Relaxed surfaces of TiV2Tc2 (I4/mmm)

Miller indices refer to the conventional cell with roughly a = 3.0 Å, c = 15.2 Å. A slab's termination, or an adsorbate's site, needn't be the most stable one. Unless it was free, the lattice is the bulk crystal's, which may come from another functional.

A (001) slab (4 Tc, 2 Ti and 4 V atoms), relaxed in r2SCAN with the first 4 atoms held:
10
Lattice="3.029 0 0 0 3.029 0 0 0 28.3178" pbc="T T F"
V 1.514 1.514 11.949
Tc 0 0 13.353
Ti 1.514 1.514 14.964
Tc 0 0 16.575
Ti 0 0 7.446
Tc 1.514 1.514 8.898
V 0 0 10.373
V 1.514 1.514 17.967
V 0 0 19.568
Tc 1.514 1.514 20.814

A (110) slab (12 Tc, 6 Ti and 12 V atoms), relaxed in r2SCAN:
30
Lattice="4.2836 0 0 -2.1418 7.6144 0 0 0 25.409" pbc="T T F"
Ti 0 0 7.347
Tc 2.142 1.663 7.395
Tc 0 5.952 7.395
V -0.001 2.997 7.496
V 2.142 4.617 7.496
Ti 2.142 0 9.46
Tc 0 1.591 9.483
V 2.142 3.021 9.509
V 0 4.594 9.509
Tc 2.142 6.024 9.483
Ti 0 0 11.635
Tc 2.142 1.601 11.63
Tc 0 6.014 11.63
V 0 3.017 11.652
V 2.142 4.597 11.652
Ti 2.142 0 13.774
Tc 0 1.601 13.779
V 2.141 3.017 13.757
V 0 4.597 13.757
Tc 2.141 6.014 13.779
Ti 0 0 15.949
Tc 2.142 1.591 15.926
V 0 3.021 15.9
V 2.142 4.594 15.9
Tc 0 6.024 15.926
V 2.141 2.997 17.913
V 0.001 4.617 17.913
Tc 0 1.663 18.014
Tc 2.142 5.952 18.014
Ti 2.142 0 18.062

A (105) slab (12 Tc, 6 Ti and 12 V atoms), relaxed in r2SCAN:
30
Lattice="3.029 0 0 -1.5145 10.7387 0 0 0 25.5627" pbc="T T F"
Tc 0 4.248 7.426
Ti 1.514 6.458 7.415
V 1.514 2.198 7.548
Tc 0 8.754 7.515
V 1.514 10.665 7.502
Tc 0 2.124 9.511
V 1.514 0.026 9.599
Ti 1.514 4.344 9.562
Tc 0 6.539 9.573
V 1.514 8.597 9.55
Ti 1.514 2.2 11.723
V 1.514 6.47 11.687
V 0 8.638 11.733
Tc 1.514 10.717 11.651
Tc 0 4.413 11.76
Ti 1.514 0.054 13.839
V 1.514 4.355 13.83
Tc 1.514 8.58 13.803
Tc 0 2.276 13.912
V 0 6.523 13.875
V 1.514 2.229 15.964
V 0 4.396 16.012
Tc 1.514 6.454 15.989
Ti 0 8.65 16.001
Tc 0 0.13 16.052
V 1.514 0.057 18.015
Tc 1.514 4.239 18.048
V 0 2.328 18.061
Ti 0 6.535 18.148
Tc 1.514 8.746 18.137

A (103) slab (12 Tc, 6 Ti and 12 V atoms), relaxed in r2SCAN:
30
Lattice="3.029 0 0 -1.5145 8.8669 0 0 0 29.8171" pbc="T T F"
V 0 2.533 7.607
Tc 1.514 0.749 7.963
Ti 1.514 7.299 8.397
Tc 0 5.183 8.887
V 1.514 3.169 9.536
V 0 1.034 9.996
Tc 0 7.906 10.485
Ti 1.514 5.771 10.984
Tc 0 3.613 11.506
V 1.514 1.595 12.092
V 1.514 8.339 12.554
Tc 0 6.37 13.114
Ti 1.514 4.216 13.605
Tc 0 2.046 14.092
V 1.514 0.065 14.662
V 1.514 6.805 15.155
Tc 0 4.823 15.725
Ti 1.514 2.653 16.212
Tc 0 0.499 16.703
V 0 7.398 17.263
V 1.514 5.275 17.726
Tc 0 3.256 18.311
Ti 1.514 1.098 18.833
Tc 1.514 7.83 19.332
V 0 5.836 19.821
V 1.514 3.7 20.281
Tc 0 1.687 20.93
Ti 0 8.437 21.42
Tc 1.514 6.12 21.855
V 0 4.336 22.211

A (101) slab (10 Tc, 5 Ti and 10 V atoms), relaxed in r2SCAN:
25
Lattice="3.029 0 0 -1.5145 7.7635 0 0 0 28.9253" pbc="T T F"
Tc 1.514 1.69 7.52
V 1.514 4.003 8.062
Ti 1.514 7.253 8.458
V 0 2.375 9.29
Tc 0 5.334 9.576
Tc 1.514 0.659 10.306
V 1.514 3.637 10.959
Ti 1.514 6.562 11.453
V 0 1.762 12.125
Tc 0 4.727 12.658
Tc 1.514 0.087 13.284
V 1.514 3.035 13.879
Ti 1.514 5.991 14.463
V 0 1.184 15.046
Tc 0 4.132 15.641
Tc 0 7.255 16.267
V 1.514 2.456 16.801
Ti 1.514 5.419 17.473
V 0 0.581 17.966
Tc 0 3.56 18.619
Tc 0 6.648 19.349
V 1.514 1.843 19.635
Ti 1.514 4.728 20.468
V 0 0.215 20.863
Tc 0 2.528 21.405

A (107) slab (24 Tc, 12 Ti and 24 V atoms), relaxed in r2SCAN:
60
Lattice="3.029 0 0 0 26.1049 0 0 0 25.3019" pbc="T T F"
Ti 0 0.246 7.496
Tc 1.514 2.277 7.874
Tc 0 15.33 7.93
V 1.514 17.15 8.137
V 0 4.185 8.181
V 0 19.384 8.506
V 1.514 6.358 8.564
Tc 1.514 21.377 8.703
Tc 0 8.385 8.771
Ti 1.514 10.591 9.108
Ti 0 23.571 9.051
Tc 0 12.779 9.541
Tc 1.514 25.841 9.508
V 1.514 14.781 9.819
V 0 1.787 9.89
V 0 16.921 10.24
V 1.514 3.9 10.274
Tc 0 5.975 10.512
Tc 1.514 19.002 10.464
Ti 1.514 8.161 10.893
Ti 0 21.182 10.853
Tc 1.514 23.36 11.22
Tc 0 10.324 11.266
V 1.514 12.362 11.555
V 0 25.411 11.565
V 1.514 1.442 12.02
V 0 14.47 11.981
Tc 1.514 16.527 12.236
Tc 0 3.505 12.288
Ti 0 18.713 12.63
Ti 1.514 5.684 12.672
Tc 1.514 20.892 13.014
Tc 0 7.87 13.066
V 1.514 9.927 13.321
V 0 22.955 13.282
V 0 12.035 13.747
V 1.514 25.09 13.737
Tc 1.514 14.072 14.036
Tc 0 1.036 14.082
Ti 1.514 3.214 14.449
Ti 0 16.235 14.408
Tc 0 5.395 14.838
Tc 1.514 18.422 14.79
V 0 20.496 15.028
V 1.514 7.476 15.062
V 1.514 22.61 15.412
V 0 9.615 15.483
Tc 1.514 11.617 15.761
Tc 0 24.661 15.794
Ti 0 13.806 16.193
Ti 1.514 0.825 16.251
Tc 1.514 16.012 16.531
Tc 0 3.019 16.598
V 0 18.038 16.738
V 1.514 5.012 16.796
V 1.514 20.211 17.121
V 0 7.247 17.165
Tc 1.514 9.067 17.372
Tc 0 22.119 17.428
Ti 1.514 24.15 17.805

A (112) slab (24 Tc, 12 Ti and 24 V atoms), relaxed in r2SCAN:
60
Lattice="4.2836 0 0 0 15.8197 0 0 0 27.0707" pbc="T T F"
Ti 0 0.048 7.473
Tc 2.142 1.623 7.9
Tc 2.142 9.709 7.957
V 0 2.864 8.311
V 0 10.871 8.386
V 2.142 4.424 8.738
V 2.142 12.36 8.712
Tc 0 5.726 8.991
Tc 0 13.706 9
Ti 2.142 7.359 9.365
Ti 2.142 15.228 9.372
Tc 0 0.935 9.837
Tc 0 8.879 9.796
V 2.142 10.249 10.244
V 2.142 2.322 10.256
V 0 3.835 10.668
V 0 11.747 10.689
Tc 2.142 5.222 11.019
Tc 2.142 13.118 11.045
Ti 0 6.76 11.417
Ti 0 14.662 11.494
Tc 2.142 0.376 11.912
Tc 2.142 8.294 11.87
V 0 1.737 12.315
V 0 9.647 12.294
V 2.142 3.263 12.736
V 2.142 11.177 12.75
Tc 0 4.633 13.085
Tc 0 12.532 13.129
Ti 2.142 6.177 13.511
Ti 2.142 14.073 13.56
Tc 0 7.718 13.942
Tc 0 15.617 13.986
V 2.142 1.167 14.335
V 2.142 9.073 14.32
V 0 2.693 14.755
V 0 10.603 14.777
Tc 2.142 4.054 15.159
Tc 2.142 11.956 15.2
Ti 0 5.588 15.577
Ti 0 13.49 15.654
Tc 2.142 7.131 16.026
Tc 2.142 15.028 16.052
V 0 0.595 16.402
V 0 8.503 16.382
V 2.142 2.108 16.815
V 2.142 10.001 16.827
Tc 0 3.495 17.234
Tc 0 11.37 17.275
Ti 2.142 5.022 17.699
Ti 2.142 12.891 17.706
Tc 0 6.544 18.07
Tc 0 14.523 18.08
V 2.142 0.006 18.333
V 2.142 7.89 18.359
V 0 9.379 18.684
V 0 1.566 18.759
Tc 2.142 10.54 19.114
Tc 2.142 2.808 19.17
Ti 0 4.382 19.598

A (215) slab (18 Tc, 9 Ti and 18 V atoms), relaxed in r2SCAN:
45
Lattice="6.7729 0 0 -3.3865 8.3335 0 0 0 24.6731" pbc="T T F"
Ti 1.329 1.015 7.453
Tc 3.398 2.886 7.51
V -1.437 4.396 7.599
V 0.643 6.161 7.601
Tc 2.681 7.525 7.563
Ti 5.402 1.626 8.56
Tc 0.644 3.395 8.55
Tc -0.014 8.232 8.623
V 2.709 4.942 8.673
V -2.038 6.672 8.682
Ti 2.723 2.213 9.817
Tc 4.757 3.943 9.842
Tc 0.687 0.476 9.857
V 0.022 5.543 9.885
V 2.049 7.228 9.857
Tc 4.747 1.014 11.11
Ti 0.012 2.754 11.085
Tc 2.038 4.49 11.076
V -0.674 7.793 11.09
V 4.067 6.068 11.151
Ti 4.064 3.303 12.337
Tc -0.675 5.051 12.319
V -3.384 8.329 12.312
Tc 2.03 1.555 12.354
V 1.352 6.61 12.361
V 4.061 0.538 13.522
Tc -0.683 2.116 13.597
Ti 1.342 3.852 13.588
Tc 3.381 5.592 13.563
V -1.358 7.146 13.583
V 1.332 1.062 14.788
Tc 3.371 2.663 14.831
Tc 0.667 6.13 14.816
V 2.692 7.711 14.817
Ti -1.369 4.393 14.856
V 5.418 1.663 16
V 0.007 8.267 15.991
Tc 0.711 3.211 16.123
Ti 2.725 4.979 16.113
Tc -2.017 6.707 16.05
V 0.711 0.445 17.072
V 2.792 2.209 17.074
Tc 2.06 7.414 17.11
Tc 4.73 3.719 17.163
Ti 0.025 5.591 17.22

A (116) slab (14 Tc, 7 Ti and 14 V atoms), relaxed in r2SCAN:
35
Lattice="4.2836 0 0 0 9.9631 0 0 0 25.7172" pbc="T T F"
Tc 0 7.224 7.606
V 2.142 0.666 7.855
Ti 0 4.525 7.999
V 2.142 8.082 8.452
Tc 0 1.794 8.602
Tc 2.142 5.68 8.972
V 0 9.333 9.275
Ti 2.142 3.052 9.503
V 0 6.75 9.915
Tc 2.142 0.453 10.189
Tc 0 4.297 10.555
V 2.142 7.933 10.959
Ti 0 1.692 11.209
V 2.142 5.355 11.531
Tc 0 9.033 11.839
Tc 2.142 2.922 12.219
V 0 6.56 12.574
Ti 2.142 0.294 12.859
V 0 3.991 13.143
Tc 2.142 7.63 13.498
Tc 0 1.519 13.878
V 2.142 5.197 14.186
Ti 0 8.859 14.508
V 2.142 2.619 14.758
Tc 0 6.255 15.162
Tc 2.142 0.136 15.529
V 0 3.801 15.802
Ti 2.142 7.5 16.214
V 0 1.219 16.442
Tc 2.142 4.871 16.745
Tc 0 8.757 17.115
V 2.142 2.47 17.266
Ti 0 6.026 17.719
V 2.142 9.886 17.862
Tc 0 3.327 18.111

A (114) slab (12 Tc, 6 Ti and 12 V atoms), relaxed in r2SCAN:
30
Lattice="4.2836 0 0 2.1418 8.7366 0 0 0 26.1871" pbc="T T F"
Tc 4.284 8.203 7.626
V 4.284 0.527 8.268
Ti 4.284 5.612 8.453
V 2.142 1.906 8.93
Tc 2.142 7.006 9.211
Tc 4.284 3.129 9.513
V 4.284 8.226 9.956
Ti 2.142 4.549 10.205
V 4.284 0.842 10.72
Tc 4.284 5.921 11.024
Tc 2.142 2.096 11.374
V 2.142 7.151 11.784
Ti 4.284 3.495 12.148
V 4.284 8.533 12.58
Tc 2.142 4.886 12.92
Tc 4.284 1.035 13.267
V 4.284 6.125 13.607
Ti 2.142 2.426 14.039
V 2.142 7.507 14.403
Tc 4.284 3.826 14.813
Tc 2.142 0.001 15.163
V 2.142 5.079 15.467
Ti 4.284 1.373 15.982
V 4.284 6.432 16.231
Tc 2.142 2.793 16.674
Tc 2.142 7.652 16.976
V 4.284 4.016 17.257
Ti 2.142 0.31 17.734
V 2.142 5.394 17.919
Tc 4.284 6.456 18.561

A (1 1 10) slab (18 Tc, 9 Ti and 18 V atoms), relaxed in r2SCAN:
45
Lattice="4.2836 0 0 0 13.14 0 0 0 24.7725" pbc="T T F"
Tc 0 3.538 7.52
Ti 0 6.109 7.496
V 0 0.822 7.639
Tc 0 8.887 7.629
V 0 11.248 7.573
Tc 2.142 1.699 8.589
Ti 2.142 4.405 8.618
Tc 2.142 7.12 8.694
V 2.142 9.641 8.678
V 2.142 12.258 8.692
Tc 0 13.131 9.836
Ti 0 2.708 9.868
Tc 0 5.377 9.943
V 0 7.929 9.866
V 0 10.557 9.946
Ti 2.142 0.934 11.144
V 2.142 6.161 11.121
Tc 2.142 11.384 11.097
Tc 2.142 3.622 11.201
V 2.142 8.804 11.183
Tc 0 9.618 12.335
Tc 0 1.873 12.438
V 0 4.423 12.361
V 0 7.068 12.411
Ti 0 12.316 12.386
V 2.142 2.688 13.589
Tc 2.142 7.87 13.572
Ti 2.142 10.558 13.629
Tc 2.142 0.108 13.676
V 2.142 5.331 13.652
V 0 0.935 14.826
Tc 0 6.115 14.83
V 0 3.563 14.906
Ti 0 8.783 14.905
Tc 0 11.5 14.936
V 2.142 1.851 16.094
Tc 2.142 4.371 16.078
V 2.142 12.373 16.08
Ti 2.142 7.087 16.154
Tc 2.142 9.792 16.183
Tc 0 2.605 17.143
V 0 10.67 17.133
V 0 0.244 17.199
Ti 0 5.383 17.277
Tc 0 7.953 17.253

A (102) slab (16 Tc, 8 Ti and 16 V atoms), relaxed in r2SCAN:
40
Lattice="3.029 0 0 0 16.3894 0 0 0 26.1742" pbc="T T F"
Tc 0 8.833 7.602
V 0 1.802 8.172
Ti 1.514 6.496 8.208
V 0 11.075 8.537
Tc 1.514 0.038 8.722
Tc 0 4.496 9.04
V 1.514 9.246 9.437
Ti 0 14.264 9.425
V 1.514 2.617 10
Tc 0 7.384 10.196
Tc 1.514 12.115 10.226
V 0 0.605 10.722
Ti 1.514 5.373 11.03
V 0 10.227 11.291
Tc 1.514 15.098 11.453
Tc 0 3.35 11.907
V 1.514 8.173 12.141
Ti 0 13.036 12.255
V 1.514 1.471 12.745
Tc 0 6.294 13.026
Tc 1.514 11.013 13.148
V 0 15.836 13.429
Ti 1.514 4.27 13.919
V 0 9.134 14.034
Tc 1.514 13.957 14.267
Tc 0 2.208 14.721
V 1.514 7.08 14.883
Ti 0 11.934 15.145
V 1.514 0.313 15.453
Tc 0 5.191 15.948
Tc 1.514 9.923 15.978
V 0 14.69 16.174
Ti 1.514 3.043 16.749
V 0 8.061 16.737
Tc 1.514 12.81 17.135
Tc 0 0.88 17.452
V 1.514 6.232 17.637
Ti 0 10.811 17.966
V 1.514 15.505 18.002
Tc 1.514 8.474 18.572

A (118) slab (16 Tc, 8 Ti and 16 V atoms), relaxed in r2SCAN with the first 15 atoms held:
40
Lattice="4.2836 0 0 2.1418 11.4619 0 0 0 25.7099" pbc="T T F"
Tc 2.142 11.187 10.808
Ti 2.142 8.516 11.027
Tc 2.142 5.845 11.246
V 2.142 3.311 11.619
V 2.142 0.658 11.858
Tc 4.284 9.586 12.231
Ti 4.284 6.915 12.45
Tc 4.284 4.244 12.669
V 4.284 1.71 13.041
V 2.142 10.519 13.281
Tc 2.142 7.985 13.654
Ti 2.142 5.314 13.873
Tc 2.142 2.643 14.091
V 2.142 0.109 14.464
V 4.284 8.918 14.704
V 4.284 8.015 7.596
V 4.284 5.308 7.793
Tc 4.284 2.964 8.09
Ti 4.284 0.225 8.247
Tc 2.142 8.993 8.493
V 2.142 6.437 8.783
V 2.142 3.842 9.044
Tc 2.142 1.342 9.349
Ti 4.284 10.123 9.555
Tc 4.284 7.423 9.835
V 4.284 4.885 10.203
V 4.284 2.269 10.42
Tc 4.284 6.364 15.1
Ti 4.284 3.687 15.326
Tc 4.284 1.034 15.537
V 2.142 9.959 15.879
V 2.142 7.316 16.161
Tc 2.142 4.799 16.512
Ti 2.142 2.149 16.752
Tc 4.284 10.916 16.943
V 4.284 8.447 17.159
V 4.284 5.759 17.409
Tc 4.284 3.125 17.751
Ti 4.284 0.485 18.034
Tc 2.142 9.181 18.098

A (100) slab (14 Tc, 7 Ti and 14 V atoms), relaxed in r2SCAN:
35
Lattice="3.029 0 0 0 15.2287 0 0 0 23.7869" pbc="T T F"
Ti 0 0 7.427
Tc 0 5.574 7.41
Tc 0 9.655 7.41
V 0 3.244 7.488
V 0 11.985 7.488
Ti 1.514 7.614 8.709
Tc 1.514 1.607 8.777
Tc 1.514 13.622 8.777
V 1.514 4.581 9.024
V 1.514 10.648 9.024
Ti 0 0 10.362
V 0 2.985 10.418
Tc 0 6.048 10.367
Tc 0 9.181 10.367
V 0 12.244 10.418
Tc 1.514 1.577 11.893
V 1.514 4.608 11.893
Ti 1.514 7.614 11.893
V 1.514 10.62 11.893
Tc 1.514 13.651 11.893
Ti 0 0 13.425
V 0 2.985 13.369
Tc 0 6.048 13.42
Tc 0 9.181 13.42
V 0 12.244 13.369
V 1.514 4.581 14.763
V 1.514 10.648 14.763
Tc 1.514 1.607 15.009
Tc 1.514 13.622 15.009
Ti 1.514 7.614 15.078
V 0 3.244 16.299
V 0 11.985 16.299
Ti 0 0 16.36
Tc 0 5.574 16.377
Tc 0 9.655 16.377
